Relaxed structures from a DFT study of interstitial O at the basal ⟨a⟩ edge dislocation in Ru (P63/mmc)

They can include metastable forms and reference structures, such as a clean host or a free molecule. Learned potentials proposed many of the starting structures, and made any amorphous part.

The defect in the dipole's cell (ORu744), relaxed in PBEsol with the first 498 atoms held:
745
Lattice="41.8698 0 0 0.0729 25.5336 2.3305 0 0 9.3219" pbc="T T T"
Ru 9.901 5.577 0.554
Ru 4.471 1.298 0.74
Ru 15.733 1.311 0.733
Ru 7.262 1.406 0.698
Ru 10.095 1.443 0.69
Ru 12.938 1.419 0.696
Ru 4.173 5.471 0.749
Ru 16.022 5.474 0.738
Ru 7.103 5.578 0.681
Ru 13.245 5.621 0.669
Ru 37.989 0.869 0.803
Ru 21.319 1.009 0.784
Ru 40.768 1.008 0.784
Ru 1.676 1.15 0.764
Ru 18.534 1.159 0.763
Ru 29.698 4.915 0.788
Ru 32.416 4.92 0.789
Ru 26.981 4.971 0.786
Ru 35.134 4.976 0.785
Ru 24.264 5.072 0.781
Ru 37.849 5.077 0.781
Ru 21.541 5.201 0.775
Ru 40.57 5.202 0.775
Ru 1.43 5.335 0.768
Ru 18.815 5.339 0.767
Ru 8.628 3.496 1.405
Ru 11.547 3.532 1.365
Ru 0.19 3.17 1.537
Ru 20.036 3.173 1.536
Ru 2.963 3.311 1.514
Ru 17.249 3.324 1.504
Ru 5.788 3.47 1.456
Ru 14.428 3.473 1.461
Ru 31.063 7.032 1.546
Ru 25.691 7.139 1.548
Ru 28.376 7.061 1.546
Ru 33.751 7.065 1.547
Ru 36.436 7.144 1.549
Ru 38.963 11.541 1.546
Ru 36.548 2.911 1.566
Ru 22.799 3.031 1.552
Ru 39.3 3.033 1.553
Ru 23.013 7.254 1.551
Ru 39.115 7.257 1.551
Ru 20.35 7.39 1.56
Ru 41.782 7.389 1.557
Ru 2.553 7.53 1.575
Ru 17.712 7.539 1.58
Ru 5.15 7.698 1.622
Ru 15.136 7.723 1.636
Ru 20.576 11.691 1.563
Ru 41.578 11.687 1.561
Ru 2.316 11.837 1.58
Ru 17.971 11.848 1.583
Ru 4.92 11.984 1.602
Ru 15.368 11.998 1.605
Ru 7.533 12.089 1.621
Ru 10.146 12.115 1.636
Ru 12.755 12.094 1.623
Ru 41.43 16 1.55
Ru 2.19 16.139 1.56
Ru 18.112 16.15 1.561
Ru 4.835 16.262 1.568
Ru 7.493 16.35 1.574
Ru 15.468 16.273 1.569
Ru 10.153 16.38 1.577
Ru 12.812 16.356 1.575
Ru 7.663 7.888 1.708
Ru 12.62 7.874 1.74
Ru 10.159 7.818 1.769
Ru 11.422 5.6 2.842
Ru 8.68 5.588 2.918
Ru 8.665 1.425 3.028
Ru 11.523 1.447 3.008
Ru 14.332 1.374 3.049
Ru 5.598 5.536 3.048
Ru 39.378 0.937 3.123
Ru 0.287 1.079 3.105
Ru 19.927 1.083 3.104
Ru 3.072 1.224 3.084
Ru 17.135 1.235 3.081
Ru 5.876 1.366 3.051
Ru 28.34 4.937 3.118
Ru 31.057 4.91 3.119
Ru 33.775 4.941 3.117
Ru 25.622 5.018 3.114
Ru 36.492 5.023 3.114
Ru 22.904 5.135 3.109
Ru 39.209 5.138 3.109
Ru 0.062 5.268 3.103
Ru 20.179 5.269 3.102
Ru 2.804 5.402 3.094
Ru 17.424 5.408 3.087
Ru 14.637 5.551 3.055
Ru 33.728 9.185 3.083
Ru 25.753 9.265 3.088
Ru 36.386 9.271 3.089
Ru 23.11 9.389 3.096
Ru 39.031 9.393 3.096
Ru 20.483 9.535 3.108
Ru 41.662 9.532 3.106
Ru 2.405 9.682 3.123
Ru 17.877 9.694 3.126
Ru 38.906 13.695 3.076
Ru 20.646 13.848 3.094
Ru 41.514 13.845 3.095
Ru 2.259 13.991 3.11
Ru 18.035 14.002 3.112
Ru 4.883 14.128 3.126
Ru 15.413 14.139 3.127
Ru 7.516 14.218 3.138
Ru 12.781 14.225 3.141
Ru 10.149 14.255 3.145
Ru 41.309 18.143 3.099
Ru 2.106 18.274 3.105
Ru 18.208 18.285 3.106
Ru 4.784 18.389 3.108
Ru 15.529 18.399 3.109
Ru 7.47 18.469 3.11
Ru 10.157 18.503 3.111
Ru 12.845 18.476 3.11
Ru 41.029 22.362 3.119
Ru 1.918 22.499 3.104
Ru 18.419 22.509 3.104
Ru 4.67 22.621 3.091
Ru 15.664 22.633 3.09
Ru 7.418 22.709 3.08
Ru 10.166 22.745 3.076
Ru 12.916 22.717 3.08
Ru 4.992 9.849 3.151
Ru 15.295 9.866 3.158
Ru 7.577 9.971 3.202
Ru 10.145 9.992 3.228
Ru 12.716 9.982 3.209
Ru 10.095 3.496 3.707
Ru 12.965 3.523 3.729
Ru 4.374 3.387 3.818
Ru 15.847 3.402 3.819
Ru 7.219 3.535 3.766
Ru 6.004 24.78 3.836
Ru 14.339 24.794 3.835
Ru 8.776 24.852 3.818
Ru 11.563 24.857 3.816
Ru 37.924 2.969 3.89
Ru 21.42 3.101 3.875
Ru 40.679 3.101 3.876
Ru 1.574 3.241 3.858
Ru 18.645 3.248 3.851
Ru 29.719 7.038 3.877
Ru 32.407 7.041 3.877
Ru 27.032 7.095 3.877
Ru 35.094 7.098 3.878
Ru 24.351 7.192 3.88
Ru 37.776 7.198 3.88
Ru 21.679 7.32 3.885
Ru 40.451 7.322 3.884
Ru 1.236 7.458 3.894
Ru 19.028 7.463 3.896
Ru 3.858 7.61 3.922
Ru 16.419 7.627 3.931
Ru 37.652 11.47 3.869
Ru 21.881 11.614 3.884
Ru 40.271 11.614 3.884
Ru 1.012 11.762 3.901
Ru 19.273 11.769 3.903
Ru 3.618 11.914 3.922
Ru 16.671 11.926 3.925
Ru 6.225 12.043 3.942
Ru 14.065 12.057 3.946
Ru 40.121 15.926 3.873
Ru 0.873 16.07 3.886
Ru 19.427 16.079 3.886
Ru 3.511 16.205 3.895
Ru 16.792 16.215 3.895
Ru 6.163 16.311 3.901
Ru 14.141 16.321 3.902
Ru 8.823 16.374 3.906
Ru 11.482 16.376 3.906
Ru 0.649 20.329 3.881
Ru 3.369 20.455 3.876
Ru 16.955 20.466 3.876
Ru 6.086 20.557 3.871
Ru 8.803 20.618 3.868
Ru 11.521 20.618 3.868
Ru 14.239 20.567 3.871
Ru 39.541 24.381 3.892
Ru 0.451 24.524 3.873
Ru 19.899 24.53 3.872
Ru 3.228 24.663 3.855
Ru 17.116 24.674 3.852
Ru 6.408 7.809 3.983
Ru 13.884 7.835 4.021
Ru 8.841 12.116 3.961
Ru 11.449 12.112 3.962
Ru 8.9 7.882 4.086
Ru 11.399 7.853 4.086
Ru 10.269 5.571 5.209
Ru 13.051 5.58 5.301
Ru 21.319 1.009 5.445
Ru 40.768 1.008 5.445
Ru 1.677 1.151 5.426
Ru 18.533 1.158 5.423
Ru 4.471 1.296 5.399
Ru 15.732 1.314 5.398
Ru 7.263 1.408 5.362
Ru 10.099 1.441 5.35
Ru 12.938 1.415 5.354
Ru 29.699 4.918 5.45
Ru 32.417 4.917 5.449
Ru 26.981 4.971 5.446
Ru 35.133 4.976 5.447
Ru 24.264 5.072 5.442
Ru 37.85 5.078 5.442
Ru 21.542 5.2 5.436
Ru 40.57 5.203 5.437
Ru 1.424 5.335 5.429
Ru 18.805 5.34 5.428
Ru 4.2 5.466 5.408
Ru 16.055 5.485 5.403
Ru 6.974 5.611 5.356
Ru 32.398 9.161 5.412
Ru 35.058 9.222 5.416
Ru 24.429 9.324 5.422
Ru 37.711 9.328 5.423
Ru 21.794 9.461 5.431
Ru 40.349 9.462 5.431
Ru 1.101 9.605 5.444
Ru 19.177 9.613 5.447
Ru 40.21 13.77 5.416
Ru 0.951 13.918 5.433
Ru 19.341 13.926 5.434
Ru 3.57 14.062 5.449
Ru 0.77 18.21 5.434
Ru 3.444 18.335 5.437
Ru 16.87 18.346 5.438
Ru 6.126 18.435 5.439
Ru 14.188 18.442 5.44
Ru 8.813 18.493 5.441
Ru 11.502 18.498 5.441
Ru 0.54 22.431 5.442
Ru 3.295 22.563 5.428
Ru 17.041 22.574 5.428
Ru 6.044 22.671 5.416
Ru 8.793 22.734 5.408
Ru 11.54 22.739 5.406
Ru 14.29 22.681 5.415
Ru 37.99 0.869 5.463
Ru 3.703 9.761 5.466
Ru 16.585 9.782 5.469
Ru 6.28 9.925 5.505
Ru 14.003 9.938 5.516
Ru 16.725 14.076 5.45
Ru 6.198 14.183 5.463
Ru 8.833 14.246 5.474
Ru 14.098 14.19 5.466
Ru 11.465 14.251 5.474
Ru 8.864 9.995 5.552
Ru 11.425 9.997 5.553
Ru 8.654 3.524 6.037
Ru 5.778 3.46 6.131
Ru 11.563 3.492 6.06
Ru 14.411 3.491 6.104
Ru 10.173 24.868 6.145
Ru 36.549 2.911 6.227
Ru 22.8 3.03 6.213
Ru 39.301 3.033 6.214
Ru 0.189 3.17 6.199
Ru 20.034 3.174 6.195
Ru 2.968 3.313 6.171
Ru 17.253 3.323 6.17
Ru 31.063 7.032 6.207
Ru 25.691 7.139 6.209
Ru 28.375 7.061 6.207
Ru 33.75 7.065 6.208
Ru 36.436 7.144 6.209
Ru 23.013 7.254 6.212
Ru 39.115 7.258 6.212
Ru 20.35 7.39 6.219
Ru 41.782 7.389 6.219
Ru 2.556 7.528 6.234
Ru 17.717 7.541 6.242
Ru 38.963 11.541 6.207
Ru 20.576 11.691 6.224
Ru 41.578 11.687 6.222
Ru 2.316 11.837 6.241
Ru 17.971 11.849 6.244
Ru 41.43 15.999 6.211
Ru 2.19 16.139 6.221
Ru 18.112 16.15 6.222
Ru 4.835 16.262 6.229
Ru 7.493 16.349 6.235
Ru 15.468 16.273 6.23
Ru 10.152 16.38 6.238
Ru 12.812 16.356 6.235
Ru 41.158 20.264 6.215
Ru 2.01 20.394 6.209
Ru 18.316 20.404 6.209
Ru 4.727 20.509 6.204
Ru 15.597 20.52 6.204
Ru 7.445 20.594 6.2
Ru 10.162 20.626 6.198
Ru 12.879 20.6 6.2
Ru 40.931 24.453 6.213
Ru 1.84 24.595 6.194
Ru 18.507 24.604 6.193
Ru 4.617 24.726 6.174
Ru 15.727 24.736 6.174
Ru 7.388 24.823 6.159
Ru 12.949 24.831 6.153
Ru 5.148 7.696 6.282
Ru 15.139 7.734 6.302
Ru 4.92 11.984 6.263
Ru 15.369 11.998 6.266
Ru 7.533 12.088 6.28
Ru 10.145 12.115 6.297
Ru 12.755 12.094 6.286
Ru 10.139 7.82 6.431
Ru 7.669 7.877 6.381
Ru 12.633 7.89 6.387
Ru 8.727 5.606 7.514
Ru 11.46 5.591 7.553
Ru 3.073 1.223 7.745
Ru 17.135 1.237 7.741
Ru 5.872 1.363 7.715
Ru 8.673 1.441 7.674
Ru 11.529 1.432 7.689
Ru 14.325 1.382 7.705
Ru 5.578 5.539 7.727
Ru 14.614 5.551 7.693
Ru 33.728 9.184 7.744
Ru 25.753 9.266 7.749
Ru 38.906 13.695 7.737
Ru 7.418 22.709 7.742
Ru 10.167 22.744 7.737
Ru 12.915 22.716 7.74
Ru 39.378 0.937 7.785
Ru 0.286 1.079 7.766
Ru 19.926 1.083 7.765
Ru 28.34 4.937 7.779
Ru 31.057 4.91 7.78
Ru 33.775 4.941 7.779
Ru 25.622 5.018 7.775
Ru 36.492 5.023 7.775
Ru 22.904 5.135 7.77
Ru 39.209 5.138 7.77
Ru 0.06 5.268 7.764
Ru 20.178 5.269 7.763
Ru 2.807 5.401 7.752
Ru 17.427 5.41 7.752
Ru 36.386 9.271 7.75
Ru 23.109 9.389 7.757
Ru 39.031 9.393 7.757
Ru 20.483 9.535 7.768
Ru 41.662 9.532 7.768
Ru 2.405 9.682 7.783
Ru 17.878 9.694 7.788
Ru 4.992 9.846 7.812
Ru 15.296 9.871 7.82
Ru 20.646 13.849 7.755
Ru 41.515 13.844 7.756
Ru 2.259 13.991 7.771
Ru 18.035 14.002 7.772
Ru 4.883 14.127 7.786
Ru 15.413 14.14 7.789
Ru 7.516 14.219 7.8
Ru 12.781 14.225 7.801
Ru 10.149 14.255 7.806
Ru 41.309 18.143 7.761
Ru 2.105 18.275 7.767
Ru 18.207 18.285 7.767
Ru 4.785 18.389 7.769
Ru 15.53 18.399 7.77
Ru 7.469 18.47 7.771
Ru 10.158 18.503 7.772
Ru 12.845 18.476 7.771
Ru 41.028 22.362 7.781
Ru 1.919 22.499 7.765
Ru 18.419 22.508 7.765
Ru 4.671 22.622 7.751
Ru 15.664 22.633 7.752
Ru 7.572 9.978 7.861
Ru 10.147 9.992 7.889
Ru 12.711 9.979 7.872
Ru 7.233 3.523 8.403
Ru 10.09 3.501 8.373
Ru 12.978 3.547 8.415
Ru 21.419 3.101 8.536
Ru 40.678 3.101 8.538
Ru 1.576 3.241 8.517
Ru 18.647 3.249 8.515
Ru 4.365 3.387 8.488
Ru 15.836 3.402 8.469
Ru 29.719 7.039 8.538
Ru 32.407 7.04 8.538
Ru 27.032 7.094 8.539
Ru 35.094 7.1 8.539
Ru 24.351 7.193 8.541
Ru 37.776 7.197 8.541
Ru 21.679 7.32 8.545
Ru 40.451 7.322 8.545
Ru 37.652 11.469 8.53
Ru 21.881 11.613 8.545
Ru 40.271 11.614 8.545
Ru 40.12 15.926 8.534
Ru 0.873 16.071 8.547
Ru 19.428 16.078 8.547
Ru 0.649 20.33 8.542
Ru 3.37 20.455 8.537
Ru 16.956 20.466 8.537
Ru 6.086 20.557 8.532
Ru 8.803 20.615 8.529
Ru 11.521 20.622 8.529
Ru 14.238 20.566 8.532
Ru 0.45 24.524 8.534
Ru 19.899 24.531 8.533
Ru 3.229 24.663 8.515
Ru 17.116 24.675 8.513
Ru 6.003 24.781 8.498
Ru 8.778 24.85 8.479
Ru 14.338 24.793 8.495
Ru 11.565 24.858 8.479
Ru 37.923 2.969 8.551
Ru 1.237 7.458 8.554
Ru 19.03 7.463 8.559
Ru 3.858 7.607 8.583
Ru 16.42 7.631 8.595
Ru 1.012 11.762 8.562
Ru 19.273 11.769 8.564
Ru 3.618 11.912 8.583
Ru 16.671 11.928 8.587
Ru 6.224 12.047 8.604
Ru 8.841 12.112 8.62
Ru 11.449 12.118 8.625
Ru 14.064 12.053 8.607
Ru 3.511 16.204 8.556
Ru 16.792 16.216 8.557
Ru 6.163 16.312 8.562
Ru 14.141 16.32 8.564
Ru 8.823 16.373 8.567
Ru 11.483 16.377 8.567
Ru 39.541 24.382 8.554
Ru 6.411 7.811 8.66
Ru 13.888 7.837 8.66
Ru 8.905 7.877 8.739
Ru 11.405 7.865 8.753
Ru 32.398 9.162 10.073
Ru 35.058 9.221 10.077
Ru 24.429 9.323 10.083
Ru 37.71 9.328 10.084
Ru 21.794 9.461 10.093
Ru 40.349 9.461 10.092
Ru 1.102 9.605 10.105
Ru 19.177 9.613 10.107
Ru 3.701 9.763 10.126
Ru 16.581 9.779 10.133
Ru 40.21 13.77 10.077
Ru 0.951 13.918 10.094
Ru 19.341 13.926 10.095
Ru 3.57 14.063 10.11
Ru 16.725 14.075 10.112
Ru 6.198 14.181 10.124
Ru 8.833 14.248 10.134
Ru 11.465 14.249 10.136
Ru 14.098 14.192 10.126
Ru 0.77 18.21 10.094
Ru 3.444 18.335 10.098
Ru 16.87 18.346 10.099
Ru 6.126 18.434 10.101
Ru 14.188 18.444 10.101
Ru 8.813 18.495 10.102
Ru 11.502 18.497 10.102
Ru 0.54 22.431 10.102
Ru 3.295 22.563 10.089
Ru 17.041 22.575 10.089
Ru 6.044 22.671 10.077
Ru 8.793 22.735 10.068
Ru 11.541 22.739 10.069
Ru 14.289 22.68 10.076
Ru 6.283 9.923 10.167
Ru 14.004 9.938 10.177
Ru 8.863 10.001 10.21
Ru 11.424 9.991 10.218
Ru 4.617 24.724 10.837
Ru 15.725 24.739 10.833
Ru 7.392 24.823 10.816
Ru 12.953 24.833 10.817
Ru 10.167 24.869 10.807
Ru 41.159 20.264 10.876
Ru 2.01 20.394 10.87
Ru 18.316 20.404 10.87
Ru 4.728 20.509 10.865
Ru 15.597 20.52 10.865
Ru 7.445 20.593 10.861
Ru 10.162 20.626 10.859
Ru 12.88 20.6 10.861
Ru 40.932 24.453 10.874
Ru 1.84 24.595 10.855
Ru 18.506 24.604 10.854
Ru 26.884 0.736 0.806
Ru 29.671 0.651 0.819
Ru 32.44 0.669 0.818
Ru 35.222 0.762 0.809
Ru 24.101 0.869 0.797
Ru 28.434 11.297 1.529
Ru 31.071 11.266 1.526
Ru 33.71 11.311 1.528
Ru 25.803 11.395 1.537
Ru 36.34 11.411 1.537
Ru 23.184 11.537 1.549
Ru 28.486 15.526 1.494
Ru 31.072 15.484 1.483
Ru 33.64 15.562 1.497
Ru 25.914 15.669 1.52
Ru 36.22 15.704 1.527
Ru 23.336 15.847 1.54
Ru 38.811 15.854 1.54
Ru 28.31 2.809 1.57
Ru 31.052 2.779 1.574
Ru 33.797 2.823 1.569
Ru 25.56 2.904 1.56
Ru 20.735 16.004 1.552
Ru 29.717 19.877 2.035
Ru 28.574 17.633 2.983
Ru 31.018 17.611 2.965
Ru 33.515 17.681 2.988
Ru 26.073 17.821 3.044
Ru 28.281 0.682 3.145
Ru 33.83 0.711 3.145
Ru 25.492 0.804 3.134
Ru 36.609 0.817 3.135
Ru 22.709 0.94 3.12
Ru 31.068 9.149 3.086
Ru 28.408 9.177 3.087
Ru 28.454 13.426 3.055
Ru 31.073 13.396 3.051
Ru 33.69 13.44 3.055
Ru 25.846 13.535 3.064
Ru 36.297 13.56 3.067
Ru 23.247 13.691 3.079
Ru 36.051 17.866 3.065
Ru 23.496 18.002 3.084
Ru 38.662 18.004 3.09
Ru 20.865 18.149 3.099
Ru 23.951 22.223 3.138
Ru 38.276 22.227 3.132
Ru 21.173 22.369 3.116
Ru 31.048 0.649 3.152
Ru 32.663 21.998 3.204
Ru 26.742 22.071 3.161
Ru 35.495 22.099 3.156
Ru 29.713 21.993 3.272
Ru 29.778 15.506 3.808
Ru 32.357 15.514 3.813
Ru 27.199 15.586 3.837
Ru 34.927 15.631 3.846
Ru 26.936 2.85 3.897
Ru 29.681 2.786 3.905
Ru 32.423 2.793 3.902
Ru 35.174 2.865 3.896
Ru 24.179 2.966 3.886
Ru 27.118 11.337 3.862
Ru 29.753 11.272 3.856
Ru 32.39 11.279 3.855
Ru 35.026 11.355 3.862
Ru 24.493 11.463 3.873
Ru 24.631 15.762 3.862
Ru 37.512 15.78 3.864
Ru 22.04 15.928 3.877
Ru 27.917 19.939 3.95
Ru 34.288 19.96 3.924
Ru 25.143 20.061 3.903
Ru 37.079 20.071 3.901
Ru 22.389 20.203 3.888
Ru 39.805 20.195 3.888
Ru 19.67 20.338 3.882
Ru 28.289 24.104 3.925
Ru 33.976 24.137 3.919
Ru 25.474 24.238 3.905
Ru 36.768 24.254 3.904
Ru 22.68 24.385 3.887
Ru 31.497 19.878 4.049
Ru 31.155 24.044 3.957
Ru 29.842 17.617 5.289
Ru 32.274 17.635 5.292
Ru 27.336 17.725 5.336
Ru 27.077 9.213 5.419
Ru 29.737 9.154 5.417
Ru 29.765 13.397 5.382
Ru 32.383 13.409 5.383
Ru 27.15 13.469 5.39
Ru 34.994 13.493 5.391
Ru 24.547 13.612 5.402
Ru 37.599 13.627 5.403
Ru 21.947 13.77 5.418
Ru 34.782 17.772 5.374
Ru 24.798 17.92 5.401
Ru 37.353 17.938 5.41
Ru 22.185 18.077 5.423
Ru 39.983 18.071 5.426
Ru 19.537 18.217 5.434
Ru 19.793 22.44 5.441
Ru 29.666 0.647 5.479
Ru 26.891 0.736 5.475
Ru 32.44 0.666 5.478
Ru 35.222 0.762 5.471
Ru 24.101 0.87 5.457
Ru 28.173 22.02 5.521
Ru 34.089 22.048 5.501
Ru 25.348 22.148 5.484
Ru 36.89 22.163 5.475
Ru 22.556 22.298 5.454
Ru 39.66 22.296 5.453
Ru 31.167 21.914 5.59
Ru 28.494 15.542 6.14
Ru 31.07 15.503 6.133
Ru 28.311 2.809 6.231
Ru 31.052 2.779 6.234
Ru 33.797 2.822 6.23
Ru 25.56 2.903 6.223
Ru 28.434 11.297 6.188
Ru 31.072 11.267 6.184
Ru 33.709 11.309 6.189
Ru 25.803 11.395 6.198
Ru 36.34 11.412 6.197
Ru 23.184 11.537 6.209
Ru 33.644 15.559 6.165
Ru 25.922 15.675 6.181
Ru 36.217 15.708 6.184
Ru 23.339 15.848 6.2
Ru 38.812 15.854 6.201
Ru 20.736 16.004 6.213
Ru 35.682 20.019 6.24
Ru 23.751 20.132 6.223
Ru 38.451 20.133 6.223
Ru 21.03 20.271 6.214
Ru 26.878 24.172 6.245
Ru 35.374 24.197 6.243
Ru 24.074 24.313 6.225
Ru 38.161 24.319 6.227
Ru 21.287 24.46 6.21
Ru 29.338 19.874 6.299
Ru 32.937 19.91 6.314
Ru 26.561 20.008 6.266
Ru 29.713 24.038 6.277
Ru 32.554 24.081 6.255
Ru 28.578 17.604 7.631
Ru 31.023 17.601 7.595
Ru 31.068 9.148 7.746
Ru 28.407 9.177 7.748
Ru 28.455 13.423 7.712
Ru 31.074 13.387 7.707
Ru 33.688 13.443 7.718
Ru 25.846 13.534 7.724
Ru 36.298 13.559 7.727
Ru 23.247 13.692 7.74
Ru 33.514 17.693 7.678
Ru 26.076 17.825 7.703
Ru 36.053 17.862 7.721
Ru 23.496 18.004 7.744
Ru 31.049 0.644 7.81
Ru 28.284 0.679 7.807
Ru 33.831 0.713 7.809
Ru 25.495 0.8 7.797
Ru 36.608 0.817 7.796
Ru 22.71 0.94 7.781
Ru 38.664 18.004 7.75
Ru 20.864 18.148 7.76
Ru 32.702 22.008 7.846
Ru 26.752 22.094 7.836
Ru 35.496 22.104 7.821
Ru 23.944 22.222 7.795
Ru 38.28 22.229 7.792
Ru 21.173 22.37 7.777
Ru 29.684 21.925 7.865
Ru 24.181 2.965 8.547
Ru 27.118 11.336 8.522
Ru 29.753 11.27 8.516
Ru 32.391 11.281 8.515
Ru 35.026 11.352 8.523
Ru 24.492 11.462 8.533
Ru 29.782 15.49 8.464
Ru 32.349 15.521 8.475
Ru 27.203 15.578 8.495
Ru 34.928 15.626 8.504
Ru 24.631 15.761 8.521
Ru 37.512 15.781 8.524
Ru 22.04 15.927 8.538
Ru 22.382 20.202 8.55
Ru 19.671 20.338 8.542
Ru 22.681 24.386 8.548
Ru 26.938 2.85 8.556
Ru 29.682 2.78 8.565
Ru 32.421 2.795 8.563
Ru 35.174 2.865 8.557
Ru 27.888 19.927 8.558
Ru 31.533 19.91 8.592
Ru 34.306 19.961 8.607
Ru 25.144 20.065 8.562
Ru 37.087 20.07 8.559
Ru 39.805 20.195 8.55
Ru 31.14 24.042 8.59
Ru 28.309 24.075 8.594
Ru 33.982 24.14 8.586
Ru 25.471 24.239 8.568
Ru 36.768 24.254 8.567
O 29.71 19.492 9.437
Ru 29.799 17.559 9.95
Ru 29.763 13.392 10.044
Ru 32.382 13.4 10.04
Ru 27.148 13.462 10.049
Ru 32.282 17.612 9.983
Ru 27.312 17.692 10.001
Ru 34.784 17.76 10.026
Ru 27.077 9.21 10.08
Ru 29.737 9.154 10.078
Ru 34.995 13.494 10.051
Ru 24.545 13.611 10.063
Ru 37.599 13.627 10.064
Ru 21.946 13.77 10.079
Ru 24.786 17.916 10.057
Ru 37.355 17.935 10.073
Ru 22.183 18.079 10.087
Ru 39.983 18.071 10.088
Ru 19.537 18.217 10.095
Ru 25.35 22.15 10.138
Ru 36.892 22.161 10.133
Ru 22.557 22.296 10.118
Ru 39.658 22.295 10.116
Ru 19.794 22.441 10.101
Ru 28.203 21.98 10.217
Ru 31.205 21.962 10.219
Ru 34.07 22.042 10.173
Ru 26.496 19.976 10.913
Ru 35.686 20.013 10.9
Ru 23.77 20.135 10.881
Ru 38.442 20.133 10.884
Ru 21.027 20.272 10.876
Ru 29.722 24.034 10.936
Ru 32.552 24.084 10.919
Ru 26.891 24.152 10.902
Ru 35.374 24.193 10.904
Ru 24.075 24.312 10.887
Ru 38.159 24.319 10.889
Ru 21.288 24.459 10.87
Ru 32.82 19.933 10.96
